Relaxed structures from a DFT study of C at the Σ3 (112)[1-10] symmetric tilt grain boundary in fcc Rh

They can include metastable forms and reference structures, such as a clean host or a free molecule. Learned potentials proposed many of the starting structures, and made any amorphous part.

A periodic cell (1 C and 128 Rh atoms), relaxed in r2SCAN with the first 24 atoms held:
129
Lattice="5.3749 6.5829 0 -5.3749 6.5829 0 0 0 25.2378" pbc="T T T"
Rh 0.672 1.58 0.533
Rh -2.016 8.163 0.533
Rh 0.672 8.163 0.533
Rh 3.359 8.163 0.533
Rh -3.359 6.036 1.347
Rh -0.672 6.036 1.347
Rh 2.016 6.036 1.347
Rh 4.703 6.036 1.347
Rh -2.016 3.812 1.971
Rh 0.672 3.812 1.971
Rh -2.016 10.395 1.971
Rh 0.672 10.395 1.971
Rh -4.703 7.104 23.267
Rh -2.016 7.104 23.267
Rh 0.672 7.104 23.267
Rh 3.359 7.104 23.267
Rh -0.672 2.744 23.891
Rh 2.016 2.744 23.891
Rh -0.672 9.327 23.891
Rh 2.016 9.327 23.891
Rh -2.016 4.871 24.705
Rh 0.672 4.871 24.705
Rh 3.359 4.871 24.705
Rh 0.672 11.454 24.705
Rh -0.672 1.652 2.811
Rh -3.359 8.235 2.811
Rh -0.672 8.235 2.809
Rh 2.016 8.235 2.809
Rh -4.703 6.035 3.639
Rh -2.017 6.035 3.64
Rh 0.672 6.035 3.642
Rh 3.361 6.035 3.64
Rh -0.674 3.847 4.324
Rh 2.015 3.847 4.324
Rh -0.673 10.431 4.324
Rh 2.014 10.431 4.325
Rh 0.671 1.665 5.138
Rh -2.015 8.248 5.141
Rh 3.358 8.248 5.141
Rh 0.672 8.251 5.143
Rh -3.359 6.063 5.944
Rh -0.669 6.061 5.938
Rh 2.01 6.061 5.937
Rh 4.7 6.063 5.945
Rh -2.018 3.862 6.646
Rh 0.672 3.864 6.643
Rh -2.013 10.445 6.647
Rh 0.672 10.445 6.647
Rh -0.674 1.676 7.458
Rh -3.36 8.259 7.458
Rh -0.671 8.259 7.461
Rh 2.013 8.258 7.46
Rh -4.703 6.075 8.252
Rh -2.018 6.08 8.262
Rh 0.671 6.076 8.27
Rh 3.362 6.08 8.262
Rh -0.676 3.891 8.945
Rh 2.017 3.891 8.945
Rh -0.667 10.479 8.958
Rh 2.007 10.479 8.958
Rh 0.67 1.727 9.756
Rh -1.997 8.275 9.773
Rh 0.67 8.254 9.795
Rh 3.337 8.275 9.772
Rh -0.687 6.103 10.642
Rh 2.029 6.102 10.642
Rh -3.348 6.085 10.687
Rh 4.688 6.086 10.688
Rh -2.009 3.87 11.227
Rh 0.67 3.921 11.223
Rh -2.025 10.453 11.227
Rh 0.67 10.413 11.265
C -4.704 6.932 11.894
Rh -0.711 1.829 12.148
Rh -0.681 8.317 12.089
Rh 2.02 8.316 12.088
Rh -3.325 8.413 12.148
Rh -3.345 4.901 13.181
Rh -0.676 4.948 13.163
Rh 2.013 4.948 13.163
Rh -0.691 11.483 13.182
Rh -4.705 7.079 13.931
Rh 0.67 7.091 13.946
Rh -1.991 7.082 13.973
Rh 3.332 7.082 13.973
Rh -0.678 2.73 14.646
Rh 2.017 2.73 14.646
Rh -0.673 9.304 14.616
Rh 2.013 9.304 14.616
Rh 0.669 4.904 15.449
Rh -2.017 4.897 15.456
Rh 3.356 4.897 15.456
Rh 0.67 11.474 15.465
Rh -3.357 7.1 16.262
Rh -0.671 7.106 16.267
Rh 2.012 7.106 16.267
Rh 4.697 7.1 16.262
Rh -2.016 2.712 16.977
Rh 0.67 2.71 16.975
Rh -2.018 9.295 16.976
Rh 0.67 9.294 16.975
Rh -3.359 4.908 17.783
Rh -0.671 4.906 17.784
Rh 2.012 4.906 17.783
Rh -0.674 11.491 17.782
Rh -4.704 7.103 18.574
Rh -2.013 7.102 18.581
Rh 0.671 7.101 18.573
Rh 3.355 7.102 18.581
Rh -0.674 2.723 19.298
Rh 2.015 2.724 19.297
Rh -0.672 9.307 19.299
Rh 2.013 9.307 19.299
Rh -2.016 4.919 20.098
Rh 0.671 4.919 20.099
Rh 3.359 4.919 20.098
Rh 0.671 11.503 20.096
Rh -3.36 7.11 20.905
Rh -0.673 7.11 20.905
Rh 2.016 7.11 20.905
Rh 4.703 7.11 20.905
Rh -2.016 2.716 21.602
Rh 0.672 2.716 21.601
Rh -2.016 9.299 21.602
Rh 0.672 9.299 21.602
Rh -3.36 4.93 22.426
Rh -0.672 4.93 22.427
Rh 2.015 4.93 22.427
Rh -0.672 11.513 22.426

A slab (1 C and 128 Rh atoms), relaxed in r2SCAN with the first 24 atoms held:
129
Lattice="5.3749 6.5829 0 -5.3749 6.5829 0 0 0 36.99" pbc="T T F"
Rh -4.706 7.118 16.522
Rh -2.018 7.118 16.522
Rh 0.669 7.118 16.522
Rh 3.356 7.118 16.522
Rh -0.675 2.756 17.149
Rh 2.013 2.756 17.149
Rh -0.675 9.339 17.149
Rh 2.013 9.339 17.149
Rh -2.019 4.884 17.958
Rh 0.669 4.884 17.958
Rh 3.357 4.884 17.958
Rh 0.669 11.467 17.958
Rh 0.669 1.593 19.028
Rh -2.018 8.175 19.028
Rh 0.669 8.175 19.028
Rh 3.356 8.175 19.028
Rh -3.362 6.047 19.837
Rh -0.675 6.047 19.837
Rh 2.013 6.048 19.837
Rh 4.7 6.047 19.837
Rh -2.019 3.826 20.464
Rh 0.669 3.826 20.464
Rh -2.018 10.409 20.464
Rh 0.669 10.409 20.464
Rh -3.363 4.996 6.495
Rh -0.676 4.997 6.495
Rh 2.012 4.997 6.495
Rh -0.676 11.579 6.495
Rh -4.708 7.138 7.214
Rh -2.021 7.138 7.214
Rh 0.666 7.138 7.214
Rh 3.354 7.138 7.214
Rh -0.676 2.729 7.859
Rh 2.011 2.729 7.859
Rh -0.676 9.312 7.859
Rh 2.011 9.312 7.859
Rh -2.02 4.934 8.712
Rh 0.668 4.934 8.712
Rh 3.355 4.934 8.712
Rh 0.668 11.517 8.712
Rh -3.364 7.157 9.508
Rh -0.677 7.157 9.508
Rh 2.011 7.157 9.508
Rh 4.698 7.157 9.508
Rh -2.019 2.756 10.219
Rh 0.668 2.756 10.219
Rh -2.019 9.339 10.219
Rh 0.668 9.339 10.219
Rh -3.362 4.937 11.011
Rh -0.675 4.937 11.011
Rh 2.012 4.937 11.011
Rh -0.675 11.52 11.011
Rh -4.706 7.13 11.807
Rh -2.019 7.13 11.807
Rh 0.668 7.13 11.807
Rh 3.356 7.13 11.807
Rh -0.675 2.753 12.542
Rh 2.013 2.753 12.542
Rh -0.675 9.336 12.542
Rh 2.013 9.336 12.542
Rh -2.019 4.95 13.347
Rh 0.669 4.95 13.348
Rh 3.356 4.95 13.347
Rh 0.668 11.533 13.347
Rh -3.362 7.137 14.148
Rh -0.675 7.138 14.148
Rh 2.012 7.138 14.148
Rh 4.7 7.137 14.148
Rh -2.019 2.74 14.848
Rh 0.669 2.74 14.849
Rh -2.019 9.323 14.848
Rh 0.669 9.323 14.848
Rh -3.362 4.95 15.678
Rh -0.675 4.95 15.678
Rh 2.013 4.95 15.678
Rh -0.675 11.533 15.678
Rh -0.674 1.658 21.308
Rh -3.362 8.241 21.308
Rh -0.675 8.241 21.308
Rh 2.013 8.242 21.308
Rh -4.706 6.03 22.136
Rh -2.018 6.033 22.137
Rh 0.669 6.033 22.135
Rh 3.355 6.033 22.137
Rh -0.675 3.847 22.838
Rh 2.013 3.847 22.838
Rh -0.674 10.428 22.839
Rh 2.012 10.428 22.839
Rh 0.669 1.661 23.639
Rh -2.017 8.243 23.643
Rh 0.668 8.243 23.637
Rh 3.354 8.243 23.643
Rh -3.367 6.044 24.438
Rh -0.679 6.046 24.437
Rh 2.018 6.047 24.437
Rh 4.705 6.044 24.438
Rh -2.023 3.841 25.178
Rh 0.669 3.84 25.176
Rh -2.014 10.424 25.178
Rh 0.669 10.421 25.183
Rh -0.673 1.649 25.972
Rh -3.364 8.231 25.973
Rh -0.681 8.229 25.981
Rh 2.019 8.229 25.981
Rh 0.669 6.036 26.729
Rh -4.707 6.048 26.763
Rh -2.014 6.055 26.76
Rh 3.352 6.056 26.759
Rh -0.673 3.872 27.479
Rh 2.008 3.872 27.479
Rh -0.675 10.45 27.495
Rh 2.01 10.45 27.496
Rh 0.668 1.641 28.266
Rh -2.038 8.238 28.277
Rh 3.374 8.239 28.276
Rh 0.668 8.254 28.255
Rh -3.359 6.026 29.122
Rh -0.712 5.99 29.147
Rh 2.048 5.991 29.147
Rh 4.693 6.026 29.123
Rh 0.668 3.788 29.784
Rh -2.032 3.853 29.776
Rh -2.008 10.435 29.775
Rh 0.668 10.478 29.799
C 0.667 7.142 30.013
Rh -0.674 1.69 30.499
Rh -3.365 8.271 30.5
Rh -0.759 8.327 30.63
Rh 2.093 8.327 30.63

A slab (1 C and 128 Rh atoms), relaxed in r2SCAN with the first 24 atoms held:
129
Lattice="5.3749 6.5829 0 -5.3749 6.5829 0 0 0 36.99" pbc="T T F"
Rh -4.706 7.118 16.522
Rh -2.018 7.118 16.522
Rh 0.669 7.118 16.522
Rh 3.356 7.118 16.522
Rh -0.675 2.756 17.149
Rh 2.013 2.756 17.149
Rh -0.675 9.339 17.149
Rh 2.013 9.339 17.149
Rh -2.019 4.884 17.958
Rh 0.669 4.884 17.958
Rh 3.357 4.884 17.958
Rh 0.669 11.467 17.958
Rh 0.669 1.593 19.028
Rh -2.018 8.175 19.028
Rh 0.669 8.175 19.028
Rh 3.356 8.175 19.028
Rh -3.362 6.047 19.837
Rh -0.675 6.047 19.837
Rh 2.013 6.048 19.837
Rh 4.7 6.047 19.837
Rh -2.019 3.826 20.464
Rh 0.669 3.826 20.464
Rh -2.018 10.409 20.464
Rh 0.669 10.409 20.464
C 0.67 5.879 5.849
Rh -0.784 4.849 6.389
Rh 2.122 4.847 6.391
Rh -3.403 5.027 6.482
Rh -0.636 11.611 6.48
Rh -4.707 7.165 7.212
Rh -2.058 7.16 7.227
Rh 0.668 7.226 7.169
Rh 3.393 7.161 7.226
Rh -0.665 2.731 7.897
Rh 1.999 2.731 7.897
Rh -0.692 9.344 7.857
Rh 2.027 9.345 7.857
Rh -2.005 4.95 8.706
Rh 0.668 4.927 8.703
Rh 3.342 4.951 8.707
Rh 0.668 11.533 8.717
Rh -3.354 7.157 9.512
Rh -0.67 7.16 9.489
Rh 2.007 7.16 9.489
Rh 4.691 7.158 9.512
Rh -2.024 2.765 10.226
Rh 0.669 2.753 10.238
Rh -2.014 9.348 10.225
Rh 0.669 9.344 10.215
Rh -3.367 4.941 11.021
Rh -0.677 4.947 11.005
Rh 2.014 4.947 11.005
Rh -0.67 11.524 11.02
Rh -4.706 7.137 11.804
Rh -2.019 7.137 11.813
Rh 0.669 7.136 11.802
Rh 3.357 7.137 11.813
Rh -0.675 2.76 12.545
Rh 2.014 2.76 12.545
Rh -0.673 9.338 12.544
Rh 2.012 9.338 12.544
Rh -2.014 4.953 13.345
Rh 0.669 4.954 13.342
Rh 3.352 4.953 13.345
Rh 0.669 11.536 13.344
Rh -3.36 7.141 14.148
Rh -0.673 7.139 14.149
Rh 2.011 7.139 14.15
Rh 4.698 7.14 14.148
Rh -2.019 2.743 14.85
Rh -2.017 9.326 14.85
Rh 0.669 2.743 14.851
Rh 0.669 9.325 14.852
Rh -3.364 4.952 15.677
Rh -0.675 4.95 15.677
Rh 2.013 4.95 15.677
Rh -0.673 11.535 15.677
Rh -0.675 1.659 21.308
Rh -3.362 8.242 21.308
Rh -0.675 8.241 21.308
Rh 2.013 8.241 21.308
Rh -4.706 6.032 22.138
Rh -2.019 6.032 22.138
Rh 0.669 6.032 22.138
Rh 3.356 6.032 22.138
Rh -0.675 3.847 22.838
Rh 2.013 3.847 22.838
Rh -0.675 10.43 22.838
Rh 2.012 10.43 22.838
Rh 0.668 1.66 23.639
Rh -2.019 8.243 23.639
Rh 0.669 8.243 23.639
Rh 3.356 8.243 23.639
Rh -3.362 6.047 24.445
Rh -0.675 6.047 24.444
Rh 2.013 6.047 24.444
Rh 4.7 6.047 24.445
Rh -2.019 3.841 25.18
Rh 0.669 3.841 25.18
Rh -2.019 10.424 25.18
Rh 0.669 10.424 25.18
Rh -0.675 1.648 25.976
Rh -3.362 8.231 25.976
Rh -0.675 8.231 25.976
Rh 2.013 8.231 25.976
Rh -4.706 6.05 26.768
Rh -2.019 6.05 26.768
Rh 0.668 6.05 26.768
Rh 3.356 6.05 26.768
Rh -0.676 3.869 27.479
Rh 2.011 3.869 27.479
Rh -0.677 10.452 27.479
Rh 2.011 10.452 27.479
Rh 0.668 1.646 28.275
Rh -2.02 8.229 28.275
Rh 0.668 8.229 28.275
Rh 3.356 8.229 28.275
Rh -3.363 6.024 29.128
Rh -0.676 6.024 29.128
Rh 2.011 6.024 29.128
Rh 4.699 6.024 29.128
Rh 0.667 3.85 29.773
Rh -2.021 3.85 29.773
Rh -2.021 10.433 29.773
Rh 0.667 10.433 29.773
Rh -0.676 1.708 30.492
Rh -3.363 8.291 30.492
Rh -0.676 8.291 30.492
Rh 2.012 8.291 30.492

A slab (1 C and 127 Rh atoms), relaxed in r2SCAN with the first 24 atoms held:
128
Lattice="5.3749 6.5829 0 -5.3749 6.5829 0 0 0 36.99" pbc="T T F"
Rh -4.706 7.118 16.522
Rh -2.018 7.118 16.522
Rh 0.669 7.118 16.522
Rh 3.356 7.118 16.522
Rh -0.675 2.756 17.149
Rh 2.013 2.756 17.149
Rh -0.675 9.339 17.149
Rh 2.013 9.339 17.149
Rh -2.019 4.884 17.958
Rh 0.669 4.884 17.958
Rh 3.357 4.884 17.958
Rh 0.669 11.467 17.958
Rh 0.669 1.593 19.028
Rh -2.018 8.175 19.028
Rh 0.669 8.175 19.028
Rh 3.356 8.175 19.028
Rh -3.362 6.047 19.837
Rh -0.675 6.047 19.837
Rh 2.013 6.048 19.837
Rh 4.7 6.047 19.837
Rh -2.019 3.826 20.464
Rh 0.669 3.826 20.464
Rh -2.018 10.409 20.464
Rh 0.669 10.409 20.464
Rh -3.363 5.002 6.496
Rh -0.675 5.002 6.496
Rh 2.012 5.002 6.496
Rh -0.675 11.585 6.496
Rh -4.708 7.143 7.215
Rh -2.021 7.144 7.215
Rh 0.667 7.144 7.215
Rh 3.354 7.144 7.215
Rh -0.676 2.735 7.86
Rh 2.012 2.735 7.86
Rh -0.676 9.317 7.86
Rh 2.012 9.318 7.86
Rh -2.019 4.939 8.713
Rh 0.668 4.939 8.713
Rh 3.355 4.939 8.713
Rh 0.668 11.522 8.713
Rh -3.364 7.162 9.509
Rh -0.676 7.162 9.509
Rh 2.011 7.162 9.509
Rh 4.699 7.162 9.509
Rh -2.019 2.76 10.22
Rh 0.669 2.76 10.22
Rh -2.019 9.343 10.22
Rh 0.669 9.343 10.22
Rh -3.362 4.941 11.011
Rh -0.675 4.941 11.011
Rh 2.013 4.941 11.011
Rh -0.675 11.524 11.011
Rh -4.706 7.134 11.808
Rh -2.019 7.134 11.808
Rh 0.669 7.134 11.807
Rh 3.356 7.134 11.808
Rh -0.674 2.757 12.543
Rh 2.013 2.757 12.543
Rh -0.675 9.34 12.542
Rh 2.013 9.339 12.543
Rh -2.019 4.953 13.348
Rh 0.669 4.952 13.348
Rh 3.356 4.953 13.348
Rh 0.669 11.535 13.348
Rh -3.362 7.14 14.148
Rh -0.675 7.14 14.149
Rh 2.013 7.14 14.148
Rh 4.7 7.14 14.149
Rh -2.018 2.742 14.848
Rh 0.669 2.742 14.849
Rh -2.018 9.325 14.848
Rh 0.669 9.325 14.849
Rh -3.362 4.95 15.678
Rh -0.675 4.951 15.679
Rh 2.013 4.951 15.678
Rh -0.674 11.533 15.678
Rh -0.675 1.659 21.314
Rh -3.364 8.241 21.307
Rh -0.676 8.241 21.307
Rh 2.013 8.241 21.307
Rh -4.706 6.032 22.137
Rh -2.016 6.032 22.136
Rh 0.67 6.033 22.135
Rh 3.355 6.034 22.139
Rh -0.674 3.846 22.836
Rh 2.013 3.848 22.836
Rh -0.675 10.427 22.837
Rh 2.012 10.429 22.836
Rh 0.673 1.662 23.649
Rh -2.017 8.243 23.64
Rh 0.664 8.243 23.638
Rh 3.35 8.245 23.642
Rh -3.366 6.041 24.436
Rh -0.681 6.048 24.439
Rh 2.014 6.047 24.438
Rh 4.704 6.049 24.442
Rh -2.025 3.843 25.178
Rh 0.669 3.842 25.177
Rh -2.013 10.423 25.176
Rh 0.669 10.42 25.181
Rh -0.676 1.657 25.986
Rh -3.366 8.227 25.961
Rh -0.676 8.231 25.983
Rh 2.022 8.229 25.973
Rh 0.666 6.039 26.732
Rh -4.705 6.052 26.756
Rh -2.004 6.059 26.765
Rh 3.348 6.059 26.754
Rh -0.673 3.875 27.476
Rh 2.013 3.861 27.477
Rh -0.68 10.449 27.5
Rh 2.008 10.448 27.484
Rh 0.68 1.649 28.263
Rh -2.022 8.232 28.292
Rh 0.641 8.264 28.284
Rh 3.363 8.251 28.276
Rh -3.348 6.038 29.114
Rh 2.074 5.968 29.119
Rh 4.705 6.029 29.128
Rh -0.694 6.054 29.194
Rh 0.668 3.805 29.78
Rh -2.037 3.877 29.766
Rh -1.994 10.39 29.771
Rh 0.682 10.493 29.762
C 0.734 7.119 29.941
Rh -0.683 1.703 30.493
Rh -3.414 8.272 30.473
Rh 2.06 8.325 30.594
